Relaxed structures from a DFT study of the aqueous equilibrium [WO2(C4H4O6)(OH)]⁻ + H2O ⇌ [WO2(C4H3O6)(OH)(H2O)]²⁻ + H⁺; ligand, in any protonation state: L-tartrate

They can include metastable forms and fragments. Learned potentials proposed many of the starting structures.

A dissolved species (4 C, 6 H, 10 O and 1 W atoms, charge -2, singlet), relaxed in B3LYP-D4 in a continuum of water:
21
pbc="F F F"
W -0.461 -2.173 0.027
O -1.431 -0.716 1.336
C -1.59 0.491 0.908
O -2.17 1.389 1.523
C -0.98 0.727 -0.482
O -0.439 -0.478 -0.953
C 0.078 1.836 -0.449
O 1.138 1.506 0.445
C 0.664 2.105 -1.857
O 1.92 2.017 -1.943
O -0.135 2.401 -2.775
H -1.796 1.064 -1.144
H -0.418 2.762 -0.112
O 1.339 -1.095 1.204
O -0.363 -3.198 1.673
O -1.928 -2.901 -0.567
O 0.809 -2.898 -0.94
H 1.943 1.619 -0.11
H 1.344 -0.129 0.969
H 0.277 -2.89 2.333
H 2.198 -1.439 0.911

A dissolved species (4 C, 4 H, 9 O and 1 W atoms, charge -2, singlet), relaxed in B3LYP-D4 in a continuum of water:
18
pbc="F F F"
W 1.62 1.08 -0.767
O 0.778 -0.893 -1.421
C -0.499 -1.024 -1.327
O -1.139 -2.035 -1.64
C -1.178 0.217 -0.728
O -0.325 1.317 -0.907
C -1.435 0.041 0.787
O -2.487 -0.867 1.025
C -0.17 -0.376 1.558
O 0.948 0.124 1.192
O -0.312 -1.16 2.511
H -2.144 0.395 -1.226
H -1.701 1.048 1.161
O 2.13 1.442 -2.398
O 3.153 -0.006 -0.282
O 1.922 2.572 0.1
H -2.216 -1.394 1.8
H 3.055 -0.48 0.559

A dissolved species (4 C, 4 H, 9 O and 1 W atoms, charge -2, singlet), relaxed in B3LYP-D4 in a continuum of water:
18
pbc="F F F"
W -0.235 -0.869 -1.888
O 0.317 1.195 -1.291
C 1.012 1.312 -0.209
O 1.406 2.379 0.269
C 1.278 -0.039 0.474
O 1.118 -1.055 -0.481
C 0.285 -0.295 1.632
O 0.575 0.52 2.745
C -1.181 -0.128 1.196
O -1.5 -0.5 0.019
O -1.975 0.345 2.031
H 2.3 -0.054 0.883
H 0.407 -1.364 1.893
O 0.854 -0.889 -3.256
O -1.736 0.082 -2.659
O -0.909 -2.485 -1.877
H -0.288 0.796 3.106
H -1.727 1.049 -2.587

A dissolved species (4 C, 6 H, 10 O and 1 W atoms, charge -2, singlet), relaxed in B3LYP-D4 in a continuum of water:
21
pbc="F F F"
W -0.342 -2.194 0.194
O -1.661 -0.654 1.031
C -1.718 0.492 0.443
O -2.431 1.435 0.798
C -0.809 0.59 -0.792
O -0.127 -0.623 -0.961
C 0.172 1.764 -0.694
O 1.053 1.602 0.414
C 1.01 1.919 -1.988
O 2.261 1.904 -1.824
O 0.394 2.064 -3.07
H -1.468 0.782 -1.658
H -0.42 2.687 -0.569
O 1.145 -0.859 1.524
O -0.588 -3.032 1.927
O -1.638 -3.038 -0.608
O 1.116 -2.962 -0.395
H 1.944 1.707 0.009
H 1.169 0.061 1.145
H 0.07 -2.907 2.628
H 0.868 -0.739 2.446

A dissolved species (4 C, 6 H, 10 O and 1 W atoms, charge -2, singlet), relaxed in B3LYP-D4 in a continuum of water:
21
pbc="F F F"
W -0.276 -2.329 0.066
O -1.632 -0.668 0.518
C -1.506 0.422 -0.162
O -2.225 1.418 -0.039
C -0.364 0.375 -1.183
O 0.342 -0.825 -1.026
C 0.58 1.601 -1.123
O 0.135 2.599 -2.024
C 0.76 2.216 0.284
O 0.662 3.464 0.358
O 1.017 1.444 1.249
H -0.833 0.399 -2.184
H 1.573 1.228 -1.432
O 0.841 -1.104 1.745
O -1.052 -3.072 1.689
O -1.372 -3.124 -1.032
O 1.225 -3.22 -0.084
H 0.171 3.43 -1.507
H 1.743 -1.432 1.875
H -0.722 -2.691 2.517
H 0.932 -0.132 1.495

A dissolved species with 12 outer waters (4 C, 28 H, 21 O and 1 W atoms, charge -2, singlet), relaxed in B3LYP-D4 in a continuum of water:
54
pbc="F F F"
W 1.272 0.77 0.232
O 0.462 -0.663 -1.264
C -0.787 -0.576 -1.524
O -1.381 -1.285 -2.356
C -1.511 0.487 -0.686
O -0.539 1.401 -0.252
C -2.196 -0.099 0.576
O -3.389 -0.788 0.279
C -1.239 -0.985 1.384
O -0.023 -0.627 1.48
O -1.717 -2.011 1.911
H -2.273 0.995 -1.296
H -2.414 0.78 1.211
O 2.158 1.678 -0.971
O 2.523 -0.625 0.528
O 1.452 1.76 1.682
H -3.367 -1.616 0.795
H 2.305 -1.609 0.653
O 4.825 -0.57 -1.027
H 4.009 -0.579 -0.476
H 5.353 -1.305 -0.684
O 2.138 -3.167 0.837
H 1.451 -3.387 1.513
H 1.852 -3.618 0.006
O 1.462 -4.519 -1.458
H 0.979 -4.05 -2.185
H 0.902 -5.278 -1.234
O 0.208 -3.196 -3.493
H -0.373 -3.773 -4.011
H -0.388 -2.505 -3.109
O -0.937 4.104 0.116
H -0.907 3.15 -0.119
H -0.795 4.079 1.091
O 2.948 4.13 1.51
H 2.567 4.397 0.641
H 2.518 3.259 1.664
O 1.58 5.587 3.367
H 1.341 6.441 2.976
H 2.141 5.138 2.682
O -0.343 3.621 2.809
H 0.259 4.348 3.087
H 0.265 2.918 2.492
O 1.631 4.468 -0.937
H 1.844 3.525 -1.101
H 0.711 4.434 -0.581
O 0.245 -3.707 2.766
H -0.113 -4.606 2.71
H -0.501 -3.113 2.499
O -4.122 -1.023 -2.421
H -4.12 -0.903 -1.449
H -3.156 -1.105 -2.591
O -5.243 -3.465 -3.004
H -4.825 -2.598 -2.776
H -4.743 -4.118 -2.493

A dissolved species with 12 outer waters (4 C, 28 H, 21 O and 1 W atoms, charge -2, singlet), relaxed in B3LYP-D4 in a continuum of water:
54
pbc="F F F"
W 0.4 0.439 -0.263
O -0.622 -1.378 -1.047
C -1.895 -1.283 -1.237
O -2.606 -2.194 -1.672
C -2.448 0.097 -0.844
O -1.375 1.001 -0.869
C -3.052 0.127 0.582
O -4.298 -0.528 0.649
C -2.084 -0.419 1.638
O -0.836 -0.226 1.472
O -2.572 -1.006 2.623
H -3.225 0.401 -1.56
H -3.172 1.201 0.816
O 1.3 0.64 -1.756
O 1.589 -0.829 0.545
O 0.763 1.909 0.645
H -4.327 -0.996 1.504
H 1.547 -1.012 1.534
O 3.719 2.112 -1.459
H 2.919 1.597 -1.694
H 3.353 2.882 -0.966
O 2.637 1.592 2.815
H 3.319 1.28 2.178
H 1.891 1.813 2.225
O 1.778 -1.081 3.162
H 0.927 -1.177 3.653
H 2.039 -0.136 3.244
O 2.401 4.042 0.085
H 2.894 4.229 0.899
H 1.769 3.33 0.338
O -5.338 -1.63 -1.77
H -4.402 -1.897 -1.903
H -5.273 -1.181 -0.906
O -0.999 2.825 2.63
H -0.389 2.5 1.933
H -0.731 3.745 2.774
O 4.178 0.45 0.752
H 3.378 -0.1 0.635
H 4.134 1.066 -0.017
O 0.453 -0.536 -4.103
H 0.813 -0.128 -3.283
H 1.009 -0.192 -4.818
O 0.632 -3.537 -2.239
H 0.131 -2.807 -1.804
H 0.312 -4.345 -1.812
O 3.024 -2.602 -1.1
H 2.588 -1.975 -0.487
H 2.263 -3.023 -1.556
O -0.609 -1.506 4.498
H -1.332 -1.325 3.847
H -0.75 -0.866 5.212
O -2.168 0.347 -4.274
H -2.423 0.257 -5.203
H -1.234 0.031 -4.242

A dissolved species with 12 outer waters (4 C, 30 H, 22 O and 1 W atoms, charge -2, singlet), relaxed in B3LYP-D4 in a continuum of water:
57
pbc="F F F"
W -0.57 -1.877 0.745
O -1.582 -0.383 1.988
C -1.689 0.82 1.542
O -2.314 1.732 2.094
C -0.955 1.051 0.215
O -0.387 -0.162 -0.214
C 0.091 2.168 0.373
O 1.149 1.747 1.222
C 0.644 2.666 -0.978
O 1.906 2.639 -1.095
O -0.179 3.061 -1.831
H -1.708 1.399 -0.513
H -0.432 3.028 0.825
O 1.152 -0.912 1.973
O -0.602 -2.934 2.37
O -2.077 -2.466 0.117
O 0.633 -2.711 -0.231
H 1.968 1.934 0.718
H 1.252 0.042 1.737
H 0.011 -2.686 3.079
H 2.058 -1.323 1.896
O 0.669 3.321 -4.425
H 1.631 3.169 -4.297
H 0.32 3.241 -3.502
O -2.594 -4.859 2.785
H -3.385 -4.302 2.96
H -1.872 -4.208 2.654
O -4.734 -3.106 3.282
H -4.18 -2.369 3.654
H -5.298 -3.391 4.017
O 0.046 -3.148 -2.987
H 0.305 -2.302 -3.414
H 0.244 -3.013 -2.039
O 3.585 -2.011 1.751
H 3.618 -2.155 0.769
H 4.278 -1.359 1.937
O 2.023 -0.112 -1.71
H 2.259 0.826 -1.567
H 1.215 -0.221 -1.161
O 0.823 -0.666 -4.1
H 1.494 -0.754 -4.793
H 1.323 -0.393 -3.292
O 3.268 2.933 -3.45
H 2.792 2.842 -2.586
H 3.647 2.057 -3.617
O 0.283 5.888 -5.301
H 0.618 6.469 -4.602
H 0.435 4.97 -4.958
O 3.28 -2.443 -0.92
H 3.077 -1.543 -1.26
H 2.374 -2.763 -0.71
O -3.96 1.456 4.282
H -3.348 1.588 3.517
H -3.584 1.989 4.998
O -3.058 -1.181 4.211
H -3.478 -0.311 4.4
H -2.483 -0.974 3.441

A dissolved species with 12 outer waters (4 C, 30 H, 22 O and 1 W atoms, charge -2, singlet), relaxed in B3LYP-D4 in a continuum of water:
57
pbc="F F F"
W -1.185 -2.246 0.677
O -2.134 -0.992 2.197
C -2.073 0.291 2.075
O -2.568 1.093 2.872
C -1.326 0.745 0.815
O -0.902 -0.388 0.113
C -0.137 1.666 1.127
O 0.83 1.006 1.935
C 0.515 2.131 -0.191
O 1.712 1.756 -0.368
O -0.176 2.825 -0.969
H -2.046 1.327 0.212
H -0.518 2.557 1.651
O 0.526 -1.686 2.185
O -1.361 -3.642 1.961
O -2.668 -2.572 -0.185
O 0.1 -2.856 -0.379
H 1.662 1.066 1.421
H 0.765 -0.73 2.112
H -0.61 -3.928 2.548
H 1.327 -2.221 1.99
O 4.245 -1.968 0.353
H 4.889 -2.339 -0.268
H 3.551 -1.541 -0.215
O -2.915 3.775 2.205
H -2.773 2.828 2.432
H -3.749 4.007 2.639
O -2.478 -2.138 4.722
H -2.38 -1.718 3.84
H -2.228 -3.061 4.569
O 2.175 -0.957 -1.081
H 1.932 -0.057 -0.782
H 1.43 -1.535 -0.818
O 1.147 6.226 -3.71
H 0.374 6.487 -4.232
H 1.042 5.252 -3.581
O 0.875 3.513 -3.363
H 1.746 3.056 -3.316
H 0.46 3.284 -2.488
O -0.383 -2.614 -3.133
H -0.211 -2.715 -2.172
H -0.683 -1.697 -3.224
O -4.563 -0.474 -0.213
H -4.964 -0.489 -1.094
H -3.92 -1.214 -0.224
O 3.156 2.101 -2.654
H 3.22 1.219 -3.051
H 2.647 1.964 -1.815
O 0.736 -4.618 3.372
H 1.431 -4.329 2.741
H 0.917 -4.122 4.185
O 2.291 -3.649 1.286
H 3.091 -3.148 0.993
H 1.65 -3.557 0.552
O -0.67 2.652 -5.467
H -0.108 2.964 -4.716
H -0.711 3.407 -6.072
